Relaxed structures from a DFT study of P on Rh's site at the 1/2⟨110⟩ 60° dislocation in Rh (Fm-3m)

They can include metastable forms and reference structures, such as a clean host or a free molecule. Learned potentials proposed many of the starting structures, and made any amorphous part.

The defect in the dipole's cell (PRh629), relaxed in PBEsol with the first 429 atoms held:
630
Lattice="40.6923 0 -0.6684 1.2043 26.2167 0.6924 0 0 8.0214" pbc="T T T"
Rh 19.523 1.009 -0.283
Rh 21.156 3.115 -0.21
Rh 19.806 7.525 -0.113
Rh 23.121 18.385 0.141
Rh 27.5 18.365 0.097
Rh 2.021 7.829 0.24
Rh 25.531 20.588 0.215
Rh 30.449 20.615 0.274
Rh 27.092 22.721 0.34
Rh 22.22 22.829 0.285
Rh 23.88 24.935 0.37
Rh 31.973 22.773 0.484
Rh 35.343 20.712 0.672
Rh 36.815 22.917 0.705
Rh 2.701 1.299 0.774
Rh 40.088 20.876 0.786
Rh 41.566 23.092 0.764
Rh 7.524 1.367 0.937
Rh 4.237 3.482 0.891
Rh 40.325 14.306 0.942
Rh 38.699 18.637 0.91
Rh 17.13 1.117 1.041
Rh 12.33 1.321 1.006
Rh 9.119 3.534 1.036
Rh 37.264 16.377 1.008
Rh 21.91 0.917 1.071
Rh 18.78 3.206 1.115
Rh 13.991 3.427 1.091
Rh 5.761 5.64 1.101
Rh 34.191 18.426 1.138
Rh 20.435 5.313 1.179
Rh 15.682 5.508 1.171
Rh 10.679 5.668 1.161
Rh 17.535 7.624 1.223
Rh 13.092 7.872 1.235
Rh 8.712 7.89 1.279
Rh 19.139 9.757 1.275
Rh 14.644 9.988 1.295
Rh 10.167 10.113 1.344
Rh 20.701 11.896 1.32
Rh 16.198 12.118 1.341
Rh 4.257 7.856 1.431
Rh 5.706 10.07 1.444
Rh 7.198 12.293 1.428
Rh 11.697 12.292 1.371
Rh 22.263 14.033 1.359
Rh 17.765 14.255 1.383
Rh 13.247 14.443 1.402
Rh 8.709 14.504 1.432
Rh 23.808 16.174 1.398
Rh 19.325 16.389 1.43
Rh 14.805 16.59 1.442
Rh 29.72 18.397 1.384
Rh 2.382 25.305 1.436
Rh 2.685 12.212 1.54
Rh 4.172 14.444 1.496
Rh 1.112 16.556 1.548
Rh 5.676 16.668 1.478
Rh 10.244 16.691 1.451
Rh 25.307 18.332 1.461
Rh 20.916 18.511 1.486
Rh 16.405 18.732 1.489
Rh 2.59 18.792 1.498
Rh 7.199 18.879 1.478
Rh 11.812 18.861 1.483
Rh 22.987 20.644 1.546
Rh 18.137 20.854 1.539
Rh 4.077 21.012 1.474
Rh 13.427 21.012 1.526
Rh 8.749 21.069 1.501
Rh 5.6 23.218 1.488
Rh 7.151 25.407 1.544
Rh 1.209 9.975 1.613
Rh 28.017 20.592 1.568
Rh 24.642 22.739 1.644
Rh 19.818 22.943 1.608
Rh 15.054 23.141 1.586
Rh 10.326 23.24 1.551
Rh 11.919 25.398 1.622
Rh 32.883 20.661 1.745
Rh 29.538 22.744 1.726
Rh 26.279 24.889 1.735
Rh 21.478 25.03 1.687
Rh 16.687 25.248 1.658
Rh 34.413 22.821 1.972
Rh 0.304 1.219 2.051
Rh 1.797 3.434 2.077
Rh 37.731 20.793 2.1
Rh 39.194 23.009 2.075
Rh 40.692 25.222 2.07
Rh 5.11 1.342 2.204
Rh 40.986 18.722 2.196
Rh 9.931 1.367 2.315
Rh 6.673 3.512 2.323
Rh 3.327 5.594 2.303
Rh 41.111 12.137 2.288
Rh 39.531 16.474 2.272
Rh 36.434 18.532 2.334
Rh 19.523 1.009 2.391
Rh 14.732 1.227 2.363
Rh 16.392 3.313 2.441
Rh 11.568 3.517 2.406
Rh 21.156 3.115 2.464
Rh 18.073 5.403 2.511
Rh 13.223 5.612 2.504
Rh 8.193 5.663 2.482
Rh 19.806 7.525 2.561
Rh 15.296 7.746 2.563
Rh 10.905 7.923 2.589
Rh 16.886 9.868 2.619
Rh 31.955 18.4 2.62
Rh 6.492 7.859 2.666
Rh 7.936 10.096 2.723
Rh 12.404 10.082 2.652
Rh 18.446 12.002 2.666
Rh 13.949 12.223 2.691
Rh 9.446 12.31 2.731
Rh 20.013 14.139 2.709
Rh 15.511 14.36 2.73
Rh 4.946 12.263 2.812
Rh 6.442 14.485 2.795
Rh 10.978 14.492 2.751
Rh 21.568 16.268 2.755
Rh 17.072 16.499 2.775
Rh 3.393 16.621 2.843
Rh 7.96 16.694 2.798
Rh 12.528 16.655 2.783
Rh 23.121 18.385 2.815
Rh 27.5 18.365 2.771
Rh 18.676 18.633 2.826
Rh 4.893 18.845 2.82
Rh 14.114 18.809 2.823
Rh 9.506 18.885 2.816
Rh 1.739 20.95 2.801
Rh 6.413 21.054 2.822
Rh 3.238 23.165 2.794
Rh 4.764 25.371 2.82
Rh 2.021 7.829 2.913
Rh 3.464 10.04 2.855
Rh 1.901 14.385 2.884
Rh 25.531 20.588 2.889
Rh 30.449 20.615 2.948
Rh 20.527 20.749 2.879
Rh 15.775 20.943 2.871
Rh 11.086 21.055 2.852
Rh 17.43 23.051 2.935
Rh 7.963 23.243 2.859
Rh 12.687 23.206 2.908
Rh 9.538 25.418 2.928
Rh 27.092 22.721 3.014
Rh 22.22 22.829 2.959
Rh 23.88 24.935 3.044
Rh 19.08 25.14 3.009
Rh 14.3 25.339 2.979
Rh 31.973 22.773 3.157
Rh 35.343 20.712 3.346
Rh 2.701 1.299 3.447
Rh 36.815 22.917 3.379
Rh 41.566 23.092 3.438
Rh 40.088 20.876 3.459
Rh 7.524 1.367 3.611
Rh 4.237 3.482 3.565
Rh 40.325 14.306 3.616
Rh 38.699 18.637 3.584
Rh 21.91 0.917 3.744
Rh 17.13 1.117 3.714
Rh 12.33 1.321 3.679
Rh 9.119 3.534 3.71
Rh 37.264 16.377 3.682
Rh 18.78 3.206 3.788
Rh 13.991 3.427 3.765
Rh 15.682 5.508 3.845
Rh 5.761 5.64 3.775
Rh 10.679 5.668 3.835
Rh 34.191 18.426 3.811
Rh 20.435 5.313 3.852
Rh 17.535 7.624 3.897
Rh 13.092 7.872 3.909
Rh 19.139 9.757 3.949
Rh 8.712 7.89 3.953
Rh 14.644 9.988 3.969
Rh 10.167 10.113 4.018
Rh 20.7 11.896 3.994
Rh 16.198 12.118 4.015
Rh 11.697 12.292 4.044
Rh 22.263 14.033 4.033
Rh 4.257 7.856 4.105
Rh 5.706 10.07 4.117
Rh 7.198 12.293 4.102
Rh 17.765 14.255 4.057
Rh 13.247 14.443 4.076
Rh 8.709 14.504 4.106
Rh 23.808 16.174 4.072
Rh 19.325 16.389 4.104
Rh 14.805 16.59 4.116
Rh 10.244 16.691 4.125
Rh 25.307 18.332 4.135
Rh 29.72 18.397 4.058
Rh 4.077 21.012 4.148
Rh 2.382 25.305 4.11
Rh 2.685 12.212 4.213
Rh 4.172 14.444 4.17
Rh 1.112 16.556 4.222
Rh 5.676 16.668 4.152
Rh 20.916 18.511 4.16
Rh 16.405 18.732 4.162
Rh 2.59 18.792 4.172
Rh 7.199 18.879 4.152
Rh 11.812 18.861 4.156
Rh 22.987 20.644 4.22
Rh 28.017 20.592 4.242
Rh 18.137 20.854 4.213
Rh 13.427 21.012 4.2
Rh 8.749 21.069 4.175
Rh 5.6 23.218 4.161
Rh 10.326 23.24 4.225
Rh 7.151 25.407 4.217
Rh 1.209 9.975 4.286
Rh 24.642 22.739 4.318
Rh 19.818 22.943 4.282
Rh 15.054 23.141 4.26
Rh 16.687 25.248 4.332
Rh 11.919 25.398 4.295
Rh 32.883 20.661 4.419
Rh 29.538 22.744 4.4
Rh 26.279 24.889 4.408
Rh 21.478 25.03 4.36
Rh 34.413 22.821 4.646
Rh 0.304 1.219 4.725
Rh 39.194 23.009 4.749
Rh 40.692 25.222 4.744
Rh 1.797 3.434 4.751
Rh 37.731 20.793 4.774
Rh 5.11 1.342 4.877
Rh 39.531 16.474 4.946
Rh 40.986 18.722 4.87
Rh 14.732 1.227 5.036
Rh 9.931 1.367 4.989
Rh 6.672 3.512 4.996
Rh 3.327 5.594 4.977
Rh 41.111 12.137 4.962
Rh 36.434 18.532 5.008
Rh 19.523 1.009 5.065
Rh 21.156 3.115 5.138
Rh 16.392 3.313 5.115
Rh 11.568 3.517 5.079
Rh 18.073 5.403 5.184
Rh 13.223 5.612 5.177
Rh 8.193 5.663 5.156
Rh 19.806 7.525 5.234
Rh 15.296 7.746 5.237
Rh 6.492 7.859 5.34
Rh 10.905 7.923 5.263
Rh 16.886 9.868 5.293
Rh 12.404 10.082 5.325
Rh 18.446 12.002 5.34
Rh 31.955 18.4 5.294
Rh 7.936 10.096 5.397
Rh 13.949 12.223 5.365
Rh 9.446 12.31 5.404
Rh 20.013 14.139 5.382
Rh 15.511 14.36 5.403
Rh 10.978 14.492 5.425
Rh 21.568 16.268 5.429
Rh 17.072 16.499 5.448
Rh 27.5 18.365 5.445
Rh 3.464 10.04 5.529
Rh 4.946 12.263 5.486
Rh 6.442 14.485 5.469
Rh 3.393 16.621 5.517
Rh 7.96 16.694 5.472
Rh 12.528 16.655 5.456
Rh 23.121 18.385 5.488
Rh 18.676 18.633 5.5
Rh 4.893 18.845 5.494
Rh 14.114 18.809 5.497
Rh 9.506 18.885 5.49
Rh 1.739 20.95 5.475
Rh 15.775 20.943 5.544
Rh 6.413 21.054 5.496
Rh 11.086 21.055 5.526
Rh 3.238 23.165 5.468
Rh 7.963 23.243 5.533
Rh 4.764 25.371 5.494
Rh 2.021 7.829 5.587
Rh 1.901 14.385 5.557
Rh 25.531 20.588 5.563
Rh 30.449 20.615 5.622
Rh 20.527 20.749 5.552
Rh 22.22 22.829 5.633
Rh 17.43 23.051 5.608
Rh 12.687 23.206 5.582
Rh 9.538 25.418 5.602
Rh 27.091 22.721 5.688
Rh 23.88 24.935 5.718
Rh 19.08 25.14 5.682
Rh 14.3 25.339 5.653
Rh 31.973 22.773 5.831
Rh 35.343 20.712 6.02
Rh 2.701 1.299 6.121
Rh 40.088 20.876 6.133
Rh 36.815 22.917 6.052
Rh 41.566 23.092 6.112
Rh 4.237 3.482 6.239
Rh 7.524 1.367 6.284
Rh 40.325 14.306 6.29
Rh 38.699 18.637 6.258
Rh 21.91 0.917 6.418
Rh 17.13 1.117 6.388
Rh 12.33 1.321 6.353
Rh 13.991 3.427 6.438
Rh 9.119 3.534 6.383
Rh 5.761 5.64 6.449
Rh 37.264 16.377 6.356
Rh 18.78 3.206 6.462
Rh 20.435 5.313 6.526
Rh 15.682 5.508 6.518
Rh 10.679 5.668 6.509
Rh 34.191 18.426 6.485
Rh 17.535 7.624 6.571
Rh 8.712 7.89 6.627
Rh 13.092 7.872 6.583
Rh 19.139 9.757 6.622
Rh 14.644 9.988 6.643
Rh 10.167 10.113 6.691
Rh 20.701 11.896 6.667
Rh 16.198 12.118 6.689
Rh 11.697 12.292 6.718
Rh 22.263 14.033 6.706
Rh 17.765 14.255 6.731
Rh 23.808 16.174 6.746
Rh 29.72 18.397 6.731
Rh 4.257 7.856 6.778
Rh 5.706 10.071 6.791
Rh 7.198 12.293 6.775
Rh 4.172 14.444 6.843
Rh 13.247 14.443 6.75
Rh 8.709 14.504 6.78
Rh 19.325 16.389 6.778
Rh 14.805 16.59 6.79
Rh 5.676 16.668 6.826
Rh 10.244 16.691 6.799
Rh 25.307 18.332 6.808
Rh 20.916 18.511 6.834
Rh 16.405 18.732 6.836
Rh 2.59 18.792 6.846
Rh 7.199 18.879 6.826
Rh 11.812 18.861 6.83
Rh 4.077 21.012 6.821
Rh 8.749 21.069 6.848
Rh 5.6 23.218 6.835
Rh 2.382 25.305 6.784
Rh 2.685 12.212 6.887
Rh 1.112 16.556 6.895
Rh 22.987 20.644 6.893
Rh 28.017 20.592 6.915
Rh 18.137 20.854 6.886
Rh 13.427 21.012 6.874
Rh 15.054 23.141 6.934
Rh 10.326 23.24 6.898
Rh 7.151 25.407 6.891
Rh 1.209 9.975 6.96
Rh 24.642 22.739 6.991
Rh 19.818 22.943 6.956
Rh 21.478 25.03 7.035
Rh 16.687 25.248 7.006
Rh 11.919 25.398 6.969
Rh 32.883 20.661 7.092
Rh 29.538 22.743 7.074
Rh 26.279 24.889 7.082
Rh 34.413 22.821 7.319
Rh 0.304 1.219 7.398
Rh 1.797 3.434 7.424
Rh 37.731 20.793 7.447
Rh 39.194 23.009 7.422
Rh 40.692 25.222 7.417
Rh 40.986 18.722 7.544
Rh 5.11 1.342 7.551
Rh 41.111 12.137 7.635
Rh 39.531 16.474 7.62
Rh 14.732 1.227 7.71
Rh 9.931 1.367 7.662
Rh 6.672 3.512 7.67
Rh 3.327 5.594 7.651
Rh 36.434 18.532 7.681
Rh 16.392 3.313 7.788
Rh 11.568 3.517 7.753
Rh 8.193 5.663 7.829
Rh 18.073 5.403 7.858
Rh 13.223 5.612 7.851
Rh 15.296 7.746 7.911
Rh 10.905 7.924 7.936
Rh 6.492 7.859 8.014
Rh 16.886 9.868 7.967
Rh 12.404 10.082 7.999
Rh 18.446 12.002 8.014
Rh 13.949 12.223 8.038
Rh 31.955 18.4 7.967
Rh 7.936 10.096 8.07
Rh 9.446 12.31 8.078
Rh 20.013 14.139 8.057
Rh 15.511 14.36 8.078
Rh 6.442 14.485 8.143
Rh 10.978 14.492 8.1
Rh 21.568 16.268 8.102
Rh 17.072 16.499 8.123
Rh 7.96 16.694 8.146
Rh 12.528 16.655 8.131
Rh 1.739 20.95 8.149
Rh 3.238 23.165 8.142
Rh 3.464 10.04 8.202
Rh 4.946 12.263 8.16
Rh 1.901 14.385 8.232
Rh 3.393 16.621 8.191
Rh 18.676 18.633 8.174
Rh 4.893 18.845 8.168
Rh 14.114 18.809 8.171
Rh 9.506 18.885 8.164
Rh 20.527 20.749 8.227
Rh 15.775 20.943 8.219
Rh 6.413 21.054 8.171
Rh 11.086 21.055 8.2
Rh 7.963 23.243 8.207
Rh 4.764 25.371 8.168
Rh 17.43 23.051 8.283
Rh 12.687 23.206 8.256
Rh 14.3 25.339 8.327
Rh 9.538 25.418 8.276
Rh 19.08 25.14 8.357
Rh 39.639 9.877 -0.3
Rh 29.059 0.847 -0.17
Rh 24.29 0.858 -0.246
Rh 25.884 3.015 -0.177
Rh 22.783 5.243 -0.15
Rh 38.203 7.617 -0.203
Rh 35.098 9.697 -0.172
Rh 36.58 11.948 -0.235
Rh 33.525 14.044 -0.164
Rh 33.828 0.948 -0.06
Rh 30.612 3.037 -0.11
Rh 35.333 3.164 -0.058
Rh 27.463 5.187 -0.123
Rh 32.127 5.262 -0.085
Rh 36.811 5.38 -0.079
Rh 24.399 7.394 -0.107
Rh 29.036 7.377 -0.087
Rh 33.605 7.466 -0.115
Rh 25.97 9.561 -0.077
Rh 30.542 9.571 -0.09
Rh 21.407 9.666 -0.067
Rh 27.505 11.747 -0.057
Rh 32.037 11.81 -0.119
Rh 29.015 13.961 -0.051
Rh 38.6 1.124 0.006
Rh 40.088 3.338 0.003
Rh 22.964 11.812 -0.027
Rh 24.515 13.963 0.006
Rh 26.046 16.141 0.032
Rh 28.685 24.888 0.438
Rh 33.509 24.955 0.602
Rh 0.866 5.543 0.702
Rh 38.301 25.131 0.701
Rh 40.468 7.722 1.048
Rh 38.845 12.043 1.031
Rh 26.677 0.841 1.121
Rh 23.523 3.05 1.141
Rh 37.371 9.779 1.109
Rh 35.789 14.111 1.095
Rh 31.446 0.885 1.228
Rh 28.244 3.009 1.189
Rh 25.127 5.201 1.197
Rh 29.808 5.212 1.229
Rh 34.472 5.305 1.248
P 31.299 7.346 1.238
Rh 22.098 7.447 1.226
Rh 26.708 7.368 1.233
Rh 35.914 7.535 1.184
Rh 32.811 9.626 1.203
Rh 34.31 11.871 1.164
Rh 31.266 13.989 1.237
Rh 32.747 16.215 1.195
Rh 36.21 1.033 1.311
Rh 32.969 3.09 1.255
Rh 37.707 3.247 1.305
Rh 39.171 5.462 1.281
Rh 23.685 9.6 1.266
Rh 28.253 9.561 1.251
Rh 25.235 11.762 1.298
Rh 29.771 11.768 1.254
Rh 26.766 13.943 1.319
Rh 28.276 16.158 1.326
Rh 31.099 24.913 1.845
Rh 35.905 25.035 1.998
Rh 24.291 0.858 2.427
Rh 39.639 9.877 2.373
Rh 36.58 11.948 2.44
Rh 38.058 14.211 2.351
Rh 35.003 16.278 2.437
Rh 29.059 0.847 2.506
Rh 25.884 3.015 2.499
Rh 22.784 5.243 2.523
Rh 27.463 5.187 2.547
Rh 33.588 7.464 2.527
Rh 38.203 7.617 2.471
Rh 35.097 9.696 2.498
Rh 33.526 14.043 2.511
Rh 33.828 0.948 2.612
Rh 30.611 3.035 2.56
Rh 35.333 3.164 2.616
Rh 32.128 5.25 2.569
Rh 36.811 5.38 2.596
Rh 24.399 7.394 2.566
Rh 29.03 7.376 2.561
Rh 25.97 9.561 2.598
Rh 30.543 9.568 2.555
Rh 21.407 9.666 2.607
Rh 27.505 11.748 2.617
Rh 22.965 11.812 2.647
Rh 32.038 11.81 2.552
Rh 29.014 13.961 2.622
Rh 30.506 16.184 2.606
Rh 38.6 1.124 2.68
Rh 40.088 3.338 2.676
Rh 24.514 13.964 2.679
Rh 26.046 16.141 2.706
Rh 28.685 24.888 3.112
Rh 33.508 24.955 3.275
Rh 0.866 5.543 3.376
Rh 38.301 25.131 3.374
Rh 40.467 7.722 3.723
Rh 38.845 12.043 3.704
Rh 26.673 0.837 3.795
Rh 23.522 3.049 3.815
Rh 37.372 9.782 3.781
Rh 34.309 11.867 3.838
Rh 35.793 14.116 3.769
Rh 31.444 0.883 3.902
Rh 28.248 3.013 3.862
Rh 32.974 3.087 3.93
Rh 25.124 5.199 3.87
Rh 29.798 5.201 3.905
Rh 34.465 5.307 3.924
Rh 22.1 7.447 3.902
Rh 26.706 7.369 3.907
Rh 31.316 7.409 3.875
Rh 35.911 7.532 3.853
Rh 23.685 9.6 3.94
Rh 28.256 9.556 3.927
Rh 32.816 9.632 3.879
Rh 29.77 11.767 3.926
Rh 31.268 13.992 3.91
Rh 32.747 16.215 3.869
Rh 36.211 1.033 3.985
Rh 37.708 3.246 3.979
Rh 39.171 5.462 3.955
Rh 25.234 11.762 3.971
Rh 26.765 13.943 3.993
Rh 28.276 16.155 4.002
Rh 31.099 24.912 4.519
Rh 35.904 25.038 4.674
Rh 39.639 9.877 5.047
Rh 38.058 14.211 5.025
Rh 24.291 0.858 5.101
Rh 38.19 7.617 5.145
Rh 36.578 11.948 5.113
Rh 35.003 16.279 5.112
Rh 29.059 0.848 5.179
Rh 25.885 3.015 5.172
Rh 30.614 3.039 5.236
Rh 22.784 5.244 5.197
Rh 27.463 5.189 5.223
Rh 24.411 7.394 5.241
Rh 29.016 7.379 5.246
Rh 33.613 7.459 5.222
Rh 30.533 9.579 5.244
Rh 35.096 9.694 5.174
Rh 32.036 11.807 5.227
Rh 33.526 14.041 5.184
Rh 33.823 0.959 5.287
Rh 35.339 3.164 5.29
Rh 32.136 5.247 5.251
Rh 36.814 5.377 5.269
Rh 25.969 9.565 5.272
Rh 21.406 9.667 5.281
Rh 27.502 11.747 5.291
Rh 22.964 11.813 5.321
Rh 29.017 13.948 5.295
Rh 30.506 16.184 5.28
Rh 38.6 1.124 5.354
Rh 40.088 3.338 5.35
Rh 24.514 13.964 5.353
Rh 26.045 16.141 5.38
Rh 28.685 24.888 5.786
Rh 33.509 24.956 5.949
Rh 38.302 25.131 6.048
Rh 0.868 5.543 6.05
Rh 40.466 7.722 6.394
Rh 38.845 12.043 6.378
Rh 35.793 14.117 6.442
Rh 26.672 0.837 6.468
Rh 23.523 3.049 6.489
Rh 28.249 3.014 6.539
Rh 25.124 5.199 6.546
Rh 35.915 7.533 6.531
Rh 37.373 9.782 6.456
Rh 34.308 11.868 6.515
Rh 32.747 16.215 6.543
Rh 31.444 0.883 6.577
Rh 32.972 3.09 6.603
Rh 29.799 5.203 6.572
Rh 34.465 5.308 6.591
Rh 39.172 5.461 6.629
Rh 22.1 7.447 6.572
Rh 26.707 7.369 6.583
Rh 31.318 7.41 6.604
Rh 23.684 9.6 6.614
Rh 28.257 9.555 6.596
Rh 32.816 9.633 6.55
Rh 25.234 11.762 6.646
Rh 29.771 11.767 6.603
Rh 31.267 13.993 6.585
Rh 36.211 1.033 6.659
Rh 37.708 3.247 6.654
Rh 26.765 13.944 6.667
Rh 28.277 16.155 6.672
Rh 31.099 24.912 7.193
Rh 35.904 25.037 7.344
Rh 38.058 14.211 7.699
Rh 35.003 16.279 7.786
Rh 30.506 16.184 7.954

The defect in the perfect supercell (PRh242), relaxed in PBEsol with the first 39 atoms held:
243
Lattice="20.8401 0 1.3369 11.5778 19.6482 1.3369 0 0 8.0214" pbc="T T T"
Rh 6.947 6.549 1.337
Rh 8.49 8.733 1.337
Rh 7.719 4.366 2.674
Rh 9.262 6.549 2.674
Rh 6.175 8.733 2.674
Rh 10.806 8.733 2.674
Rh 16.981 10.916 2.674
Rh 21.612 10.916 2.674
Rh 18.525 13.099 2.674
Rh 20.068 15.282 2.674
Rh 6.947 6.549 4.011
Rh 8.49 8.733 4.011
Rh 19.296 10.916 4.011
Rh 23.928 10.916 4.011
Rh 20.84 13.099 4.011
Rh 7.719 4.366 5.348
Rh 9.262 6.549 5.348
Rh 6.175 8.733 5.348
Rh 10.806 8.733 5.348
Rh 16.981 10.916 5.348
Rh 21.612 10.916 5.348
Rh 18.525 13.099 5.348
Rh 20.068 15.282 5.348
Rh 6.947 6.549 6.685
Rh 8.49 8.733 6.685
Rh 19.296 10.916 6.685
Rh 23.928 10.916 6.685
Rh 20.84 13.099 6.685
Rh 7.719 4.366 8.021
Rh 9.262 6.549 8.021
Rh 6.175 8.733 8.021
Rh 10.806 8.733 8.021
Rh 16.981 10.916 8.021
Rh 21.612 10.916 8.021
Rh 18.525 13.099 8.021
Rh 20.068 15.282 8.021
Rh 19.296 10.916 9.358
Rh 23.928 10.916 9.358
Rh 20.84 13.099 9.358
Rh 2.317 0 1.338
Rh 6.944 0 1.338
Rh 11.577 -0.001 1.337
Rh 16.223 0.002 1.322
Rh 3.859 2.185 1.336
Rh 8.49 2.182 1.337
Rh 13.124 2.182 1.337
Rh 17.755 2.169 1.326
Rh 5.403 4.367 1.337
Rh 10.035 4.366 1.337
Rh 14.668 4.365 1.338
Rh 11.578 6.549 1.337
Rh 16.209 6.549 1.337
Rh 13.122 8.733 1.337
Rh 10.034 10.916 1.337
Rh 14.665 10.917 1.337
Rh 11.578 13.099 1.337
Rh 13.119 15.284 1.337
Rh 18.526 0.001 2.64
Rh 4.619 0.001 2.675
Rh 9.263 -0.001 2.675
Rh 13.894 0 2.672
Rh 1.541 2.178 2.674
Rh 6.174 2.183 2.673
Rh 10.806 2.183 2.674
Rh 15.441 2.179 2.677
Rh 20.067 2.18 2.675
Rh 3.086 4.366 2.674
Rh 12.35 4.366 2.673
Rh 16.981 4.366 2.674
Rh 21.61 4.364 2.673
Rh 4.631 6.549 2.674
Rh 13.893 6.55 2.675
Rh 18.526 6.549 2.673
Rh 23.156 6.549 2.675
Rh 15.438 8.729 2.675
Rh 20.068 8.733 2.674
Rh 24.7 8.733 2.674
Rh 7.718 10.916 2.674
Rh 12.349 10.92 2.676
Rh 26.243 10.916 2.674
Rh 9.26 13.099 2.672
Rh 13.894 13.099 2.674
Rh 23.156 13.099 2.674
Rh 27.788 13.099 2.675
Rh 10.805 15.284 2.672
Rh 15.437 15.282 2.673
Rh 24.699 15.283 2.674
Rh 29.332 15.285 2.671
Rh 12.346 17.468 2.677
Rh 16.981 17.465 2.675
Rh 21.612 17.465 2.674
Rh 26.244 17.468 2.671
Rh 30.869 17.48 2.661
Rh 2.314 0 4.013
Rh 6.945 0.001 4.009
Rh 11.591 0 4.01
Rh 16.214 0.004 4.009
Rh 3.859 2.185 4.011
Rh 8.49 2.183 4.01
Rh 13.122 2.186 4.01
Rh 17.75 2.175 4.012
Rh 5.404 4.367 4.011
Rh 10.035 4.367 4.011
Rh 14.663 4.365 4.011
Rh 19.293 4.362 4.01
Rh 16.213 6.537 4.011
Rh 20.84 6.548 4.011
Rh 11.578 6.551 4.011
Rh 13.12 8.735 4.011
Rh 17.753 8.731 4.011
Rh 22.384 8.733 4.011
Rh 10.034 10.918 4.011
Rh 14.666 10.914 4.011
Rh 11.573 13.113 4.011
Rh 16.209 13.098 4.011
Rh 25.471 13.099 4.011
Rh 13.124 15.284 4.01
Rh 17.752 15.282 4.011
Rh 22.383 15.282 4.011
Rh 27.017 15.285 4.009
Rh 14.665 17.463 4.011
Rh 19.297 17.465 4.012
Rh 23.928 17.463 4.01
Rh 28.56 17.467 4.013
Rh 4.632 0.001 5.348
Rh 9.265 0 5.346
Rh 13.893 -0.001 5.347
Rh 1.542 2.18 5.35
Rh 6.175 2.184 5.348
Rh 10.806 2.183 5.347
Rh 15.441 2.18 5.343
Rh 20.066 2.179 5.345
Rh 3.088 4.366 5.347
Rh 12.35 4.366 5.348
Rh 16.982 4.365 5.349
Rh 21.61 4.363 5.349
Rh 4.631 6.549 5.348
Rh 13.893 6.55 5.347
Rh 18.527 6.55 5.349
Rh 23.156 6.549 5.347
Rh 15.438 8.729 5.346
Rh 20.069 8.733 5.348
Rh 24.7 8.732 5.348
Rh 7.718 10.916 5.348
Rh 12.349 10.92 5.346
Rh 26.243 10.916 5.348
Rh 9.261 13.099 5.349
Rh 13.894 13.099 5.347
Rh 23.156 13.099 5.348
Rh 27.787 13.101 5.348
Rh 10.805 15.285 5.349
Rh 15.437 15.283 5.348
Rh 24.701 15.283 5.347
Rh 29.334 15.286 5.348
Rh 12.346 17.469 5.343
Rh 16.981 17.465 5.348
Rh 21.613 17.465 5.348
Rh 26.245 17.47 5.347
Rh 30.877 17.473 5.347
Rh 32.413 19.644 5.35
Rh 18.523 -0.001 5.388
Rh 2.317 0.001 6.685
Rh 6.946 0 6.685
Rh 11.577 0 6.685
Rh 16.218 0.001 6.692
Rh 3.857 2.183 6.684
Rh 8.491 2.182 6.684
Rh 13.124 2.181 6.683
Rh 17.757 2.168 6.694
Rh 5.403 4.366 6.685
Rh 10.034 4.366 6.685
Rh 14.668 4.365 6.684
Rh 19.295 4.363 6.687
Rh 11.578 6.549 6.684
Rh 16.209 6.55 6.685
Rh 20.839 6.549 6.684
Rh 13.122 8.732 6.684
Rh 17.753 8.733 6.685
Rh 22.384 8.732 6.685
Rh 10.034 10.916 6.685
Rh 14.665 10.916 6.684
Rh 11.578 13.099 6.685
Rh 16.209 13.1 6.684
Rh 25.472 13.099 6.684
Rh 13.119 15.284 6.683
Rh 17.752 15.283 6.684
Rh 22.384 15.282 6.684
Rh 27.017 15.285 6.686
Rh 14.663 17.466 6.685
Rh 19.297 17.466 6.685
Rh 23.928 17.463 6.685
Rh 28.56 17.469 6.682
Rh 4.632 0 8.022
Rh 9.263 0 8.021
Rh 13.893 -0.002 8.021
Rh 1.543 2.182 8.019
Rh 6.175 2.183 8.021
Rh 10.807 2.183 8.021
Rh 15.436 2.184 8.02
Rh 20.053 2.162 8.02
Rh 3.088 4.366 8.023
Rh 12.351 4.366 8.021
Rh 16.983 4.365 8.022
Rh 21.612 4.366 8.022
Rh 4.631 6.55 8.021
Rh 13.894 6.549 8.021
Rh 18.525 6.546 8.021
Rh 23.152 6.544 8.021
Rh 15.438 8.732 8.021
Rh 20.068 8.732 8.021
Rh 24.698 8.731 8.022
Rh 7.719 10.916 8.022
Rh 12.349 10.917 8.021
Rh 26.244 10.917 8.022
Rh 9.262 13.102 8.021
Rh 13.893 13.1 8.022
Rh 23.156 13.098 8.022
Rh 27.788 13.099 8.021
Rh 10.804 15.283 8.021
Rh 15.436 15.283 8.021
Rh 24.699 15.283 8.02
Rh 29.331 15.284 8.023
Rh 12.352 17.462 8.021
Rh 16.98 17.465 8.022
Rh 21.612 17.465 8.022
Rh 26.244 17.466 8.024
Rh 30.871 17.48 8.031
Rh 32.404 19.646 8.033
Rh 20.83 -0.001 9.348
Rh 19.296 4.364 9.356
Rh 20.839 6.55 9.359
Rh 17.753 8.733 9.358
Rh 22.383 8.732 9.358
Rh 16.209 13.099 9.359
Rh 25.476 13.105 9.358
Rh 17.753 15.282 9.358
Rh 22.384 15.282 9.358
Rh 27.016 15.283 9.358
Rh 14.663 17.467 9.36
Rh 19.296 17.466 9.359
Rh 23.93 17.465 9.359
Rh 28.573 17.487 9.358
P 30.115 19.643 9.393
